Relaxed crystal structures

ZnNiSi2O6 (Pbca), relaxed in r2SCAN+U:
{"group": "Pbca", "cell": {"a": 18.118, "b": 8.98, "c": 5.261}, "sites": [["Ni", "8c", 0.3751, 0.654, 0.8952], ["Zn", "8c", 0.3757, 0.5064, 0.3918], ["Si", "8c", 0.2749, 0.3381, 0.0759], ["Si", "8c", 0.4724, 0.3347, 0.7838], ["O", "8c", 0.1851, 0.3332, 0.0718], ["O", "8c", 0.3116, 0.5011, 0.0906], ["O", "8c", 0.3051, 0.2429, 0.8347], ["O", "8c", 0.5625, 0.3355, 0.7825], ["O", "8c", 0.4322, 0.4873, 0.7021], ["O", "8c", 0.4471, 0.208, 0.5747]]}

CaNiSi2O6 (C2/c), relaxed in r2SCANh:
{"group": "C2/c", "cell": {"a": 9.735, "b": 8.867, "c": 5.227, "beta": 105.95}, "sites": [["Ca", "4e", 0, 0.2027, 0.25], ["Ni", "4e", 0, 0.5907, 0.25], ["Si", "8f", 0.2129, 0.093, 0.7723], ["O", "8f", 0.116, 0.4134, 0.1424], ["O", "8f", 0.1397, 0.2513, 0.6811], ["O", "8f", 0.1487, 0.0184, 0.0066]]}
